Relaxed structures: Im-3m W(111) on P21/c BaO2H2(10-1)

4 cells of W(111) on 1 of BaO2H2(10-1), with [1-21] along [010]; the film is strained by +3.9% and +0.7% in the plane and −1.4% along its normal. The learned potential PET-MAD placed the film on the substrate, for up to three pairs of terminations. DFT then relaxed up to 6 Å on each side of the interface, with the rest of the substrate held and the rest of the film rigid, and the same atoms of each slab alone.

The interface (24 Ba, 48 H, 48 O and 52 W atoms), relaxed in r2SCAN+rVV10:
172
Lattice="7.7902 0 0 0 9.2804 0 0 0 46.08" pbc="T T F"
H 6.156 3.978 6.885
H 6.364 9.104 7.437
O 6.076 4.117 7.834
O 6.843 0.091 8.228
O 2.831 3.863 8.666
O 3.739 8.615 8.717
H 7.539 1.579 9.017
Ba 4.402 5.906 8.983
Ba 4.897 1.984 9.127
H 6.686 7.667 9.126
Ba 0.379 4.591 9.388
H 2.714 3.308 9.459
Ba 1.293 8.773 9.474
H 4.209 8.669 9.563
O 6.898 6.911 9.709
O 7.78 2.005 9.859
H 6.011 8.986 10.389
H 1.74 2.05 10.488
O 2.307 6.301 10.613
O 2.64 2.027 10.859
O 5.157 4.189 10.941
O 5.467 0.007 11.129
H 6.047 4.3 11.322
H 1.819 6.819 11.273
O 1.036 8.681 12.023
O 0.081 4.43 12.063
H 3.613 6.841 12.119
Ba 7.371 1.647 12.446
H 5.04 3.057 12.362
Ba 6.625 7.001 12.482
Ba 2.772 4.281 12.562
Ba 3.501 0.367 12.815
H 1.115 8.183 12.876
H 7.536 4.494 12.973
O 3.931 6.861 13.038
O 4.962 2.617 13.238
H 2.146 6.958 13.829
H 5.743 4.298 13.882
O 1.574 2 14.084
O 1.253 7.118 14.195
O 6.537 9.113 14.323
O 6.216 4.95 14.434
H 2.047 2.652 14.636
H 5.645 9.273 14.69
O 2.829 4.334 15.28
O 3.849 0.052 15.444
H 0.311 2.493 15.501
Ba 4.29 6.56 15.717
H 6.637 8.03 15.714
Ba 5.025 2.643 15.914
Ba 1.13 9.239 15.941
H 2.742 3.852 16.14
Ba 0.395 5.322 16.137
H 4.206 0.108 16.354
O 7.744 2.549 16.41
O 6.724 7.548 16.574
H 1.75 2.609 17.165
H 5.943 9.23 17.219
O 2.321 6.932 17.42
O 2.642 2.769 17.532
O 5.148 4.764 17.659
O 5.469 0.601 17.771
H 6.041 4.924 18.026
H 1.848 7.583 17.972
O 1.067 9.265 18.617
O 0.046 4.984 18.781
H 3.584 7.425 18.837
Ba 7.395 2.211 19.054
H 5.048 3.681 19.051
Ba 6.66 7.574 19.25
Ba 2.765 4.89 19.277
Ba 3.5 0.973 19.474
H 1.153 8.784 19.477
H 7.479 5.04 19.69
O 3.941 7.481 19.747
O 4.962 3.199 19.911
H 2.146 7.541 20.501
H 5.743 4.881 20.555
O 1.574 2.583 20.757
O 1.253 7.701 20.868
O 6.537 0.415 20.996
O 6.216 5.533 21.107
H 2.047 3.234 21.309
H 5.645 0.575 21.363
O 2.903 4.928 21.939
O 3.838 0.602 22.15
H 0.325 3.097 22.284
Ba 4.318 7.155 22.396
H 6.603 8.59 22.518
Ba 5.057 3.148 22.562
Ba 1.057 0.56 22.656
Ba 0.465 5.875 22.717
H 2.85 4.481 22.821
H 4.166 0.677 23.066
O 7.723 3.166 23.172
O 6.701 8.063 23.336
O 2.237 7.552 24.036
H 1.994 3.293 24.138
H 5.879 0.599 24.162
O 2.935 3.504 24.258
O 5.517 5.242 24.355
O 5.36 1.308 24.578
H 6.488 5.413 24.609
H 1.573 7.756 24.712
H 3.284 7.895 25.015
O 0.729 0.777 25.247
H 5.23 5.343 25.321
O 0.082 5.618 25.328
O 4.084 8.028 25.655
H 1.023 0.128 25.913
Ba 7.079 2.913 25.911
Ba 6.677 8.05 26.149
Ba 3.219 1.399 26.17
Ba 2.67 5.498 26.258
H 7.66 5.565 26.279
H 3.782 7.976 26.594
O 5.343 5.552 26.848
O 1.615 3.208 26.91
O 1.522 7.993 26.85
H 0.424 4.988 27.905
W 5.423 5.618 28.691
W 1.554 8.021 28.699
W 1.536 3.311 28.761
W 5.421 1.02 28.899
W 0.255 5.668 29.542
W 0.234 1.016 29.575
W 4.124 3.35 29.58
W 4.137 7.938 29.553
W 2.801 1.005 30.315
W 6.741 7.944 30.337
W 6.736 3.356 30.362
W 2.861 5.661 30.367
W 5.429 1.012 31.307
W 1.527 3.357 31.383
W 5.457 5.657 31.367
W 1.53 7.964 31.368
W 0.251 1.012 32.194
W 4.13 3.343 32.196
W 0.236 5.663 32.237
W 4.13 7.97 32.19
W 2.838 1.016 33.082
W 6.718 3.325 33.087
W 2.83 5.659 33.092
W 6.715 7.988 33.087
W 5.425 1.015 33.999
W 1.53 3.335 33.999
W 5.425 5.655 33.999
W 1.53 7.976 33.999
W 0.229 1.014 34.912
W 4.124 3.334 34.912
W 0.229 5.654 34.912
W 4.124 7.975 34.912
W 2.825 1.013 35.803
W 6.72 3.333 35.803
W 2.825 5.654 35.803
W 6.72 7.974 35.803
W 5.422 1.013 36.713
W 1.527 3.333 36.713
W 5.422 5.653 36.713
W 1.527 7.973 36.713
W 0.223 1.01 37.655
W 4.119 3.33 37.655
W 0.223 5.65 37.655
W 4.119 7.97 37.655
W 2.824 1.012 38.431
W 6.719 3.332 38.431
W 2.824 5.652 38.431
W 6.719 7.972 38.431
W 5.432 1.01 39.173
W 1.537 3.331 39.173
W 5.432 5.651 39.173
W 1.537 7.971 39.173

The slab of P21/c BaO2H2(10-1) alone (24 Ba, 48 H and 48 O atoms), relaxed in r2SCAN+rVV10:
120
Lattice="7.7902 0 0 0 9.2804 0 0 0 34.56" pbc="T T F"
H 6.156 3.978 6.596
H 6.364 9.104 7.148
O 6.076 4.117 7.544
O 6.843 0.091 7.939
O 2.831 3.863 8.377
O 3.739 8.615 8.428
H 7.539 1.579 8.727
Ba 4.402 5.906 8.694
Ba 4.897 1.984 8.838
H 6.686 7.667 8.836
Ba 0.379 4.591 9.099
H 2.714 3.308 9.17
Ba 1.293 8.773 9.185
H 4.209 8.669 9.274
O 6.898 6.911 9.42
O 7.78 2.005 9.57
H 6.011 8.986 10.1
H 1.74 2.05 10.198
O 2.307 6.301 10.324
O 2.64 2.027 10.57
O 5.157 4.189 10.652
O 5.467 0.007 10.84
H 6.047 4.3 11.033
H 1.819 6.819 10.984
O 1.036 8.681 11.734
O 0.081 4.43 11.774
H 3.613 6.841 11.83
H 5.04 3.057 12.073
Ba 7.371 1.647 12.156
Ba 6.625 7.001 12.193
Ba 2.772 4.281 12.273
Ba 3.501 0.367 12.526
H 1.115 8.183 12.587
H 7.536 4.494 12.684
O 3.931 6.861 12.749
O 4.962 2.617 12.949
H 2.146 6.958 13.54
H 5.743 4.298 13.593
O 1.574 2 13.795
O 1.253 7.118 13.906
O 6.537 9.113 14.034
O 6.216 4.95 14.145
H 2.047 2.652 14.347
H 5.645 9.273 14.4
O 2.829 4.334 14.991
O 3.849 0.052 15.155
H 0.311 2.493 15.212
Ba 4.29 6.56 15.428
H 6.637 8.03 15.425
Ba 5.025 2.643 15.624
Ba 1.13 9.239 15.652
Ba 0.395 5.322 15.848
H 2.742 3.852 15.851
H 4.206 0.108 16.064
O 7.744 2.549 16.121
O 6.724 7.548 16.285
H 1.75 2.609 16.876
H 5.943 9.23 16.93
O 2.321 6.932 17.131
O 2.642 2.769 17.243
O 5.148 4.764 17.37
O 5.469 0.601 17.482
H 6.041 4.924 17.737
H 1.848 7.583 17.683
O 1.067 9.265 18.328
O 0.046 4.984 18.492
H 3.584 7.425 18.548
Ba 7.395 2.211 18.765
H 5.048 3.681 18.762
Ba 2.765 4.89 18.988
Ba 6.66 7.574 18.961
Ba 3.5 0.973 19.185
H 1.153 8.784 19.188
H 7.479 5.04 19.401
O 3.941 7.481 19.458
O 4.962 3.199 19.622
H 2.146 7.541 20.212
H 5.743 4.881 20.266
O 1.574 2.583 20.468
O 1.253 7.701 20.579
O 6.537 0.415 20.707
O 6.216 5.533 20.818
H 2.047 3.234 21.02
H 5.645 0.575 21.073
O 2.863 4.895 21.671
O 3.873 0.65 21.864
H 0.308 3.052 21.961
Ba 4.296 7.151 22.099
H 6.655 8.649 22.063
Ba 5.038 3.242 22.314
Ba 1.165 0.521 22.426
H 2.754 4.427 22.525
Ba 0.419 5.894 22.476
H 4.203 0.688 22.779
O 7.747 3.114 22.869
O 6.75 8.152 22.912
H 1.79 3.184 23.628
H 5.977 0.755 23.702
O 2.348 7.497 23.802
O 2.704 3.276 23.955
O 5.198 5.442 24.006
O 5.44 1.263 24.329
H 6.044 5.426 24.485
H 1.837 7.634 24.619
O 0.025 5.556 25.075
O 0.822 0.702 25.159
H 3.589 8.034 25.392
Ba 6.558 8.04 25.448
Ba 7.335 3.015 25.525
Ba 3.106 5.358 25.689
H 1.086 9.18 25.656
H 0.454 6.046 25.803
Ba 3.337 1.501 25.902
O 4.093 8.088 26.223
O 1.154 7.518 26.487
O 4.975 3.463 26.707
O 1.746 3.373 27.017
H 1.892 7.773 27.05
H 4.872 3.621 27.651
H 1.636 3.534 27.958

The strained slab of Im-3m W(111) alone (52 W atoms), relaxed in r2SCAN+rVV10:
52
Lattice="7.7902 0 0 0 9.2804 0 0 0 24" pbc="T T F"
W 5.413 1.046 6.857
W 1.518 3.366 6.857
W 5.413 5.687 6.857
W 1.518 8.007 6.857
W 0.221 1.047 7.572
W 4.116 3.367 7.572
W 0.221 5.687 7.572
W 4.116 8.007 7.572
W 2.815 1.046 8.282
W 6.71 3.366 8.282
W 2.815 5.687 8.282
W 6.71 8.007 8.282
W 5.416 1.047 9.303
W 1.521 3.367 9.303
W 5.416 5.687 9.303
W 1.521 8.007 9.303
W 0.227 1.047 10.171
W 4.122 3.367 10.171
W 0.227 5.687 10.171
W 4.122 8.007 10.171
W 2.818 1.047 11.064
W 6.713 3.367 11.064
W 2.818 5.687 11.064
W 6.713 8.007 11.064
W 5.414 1.047 11.994
W 1.519 3.367 11.994
W 5.414 5.687 11.994
W 1.519 8.007 11.994
W 0.218 1.046 12.908
W 4.113 3.366 12.908
W 0.218 5.686 12.908
W 4.113 8.006 12.908
W 2.813 1.045 13.799
W 6.709 3.365 13.799
W 2.813 5.685 13.799
W 6.709 8.005 13.799
W 5.411 1.045 14.709
W 1.516 3.365 14.709
W 5.411 5.685 14.709
W 1.516 8.005 14.709
W 0.212 1.041 15.651
W 4.107 3.361 15.651
W 0.212 5.681 15.651
W 4.107 8.002 15.651
W 2.812 1.043 16.426
W 6.708 3.363 16.426
W 2.812 5.684 16.426
W 6.708 8.004 16.426
W 5.421 1.042 17.169
W 1.526 3.362 17.169
W 5.421 5.682 17.169
W 1.526 8.002 17.169
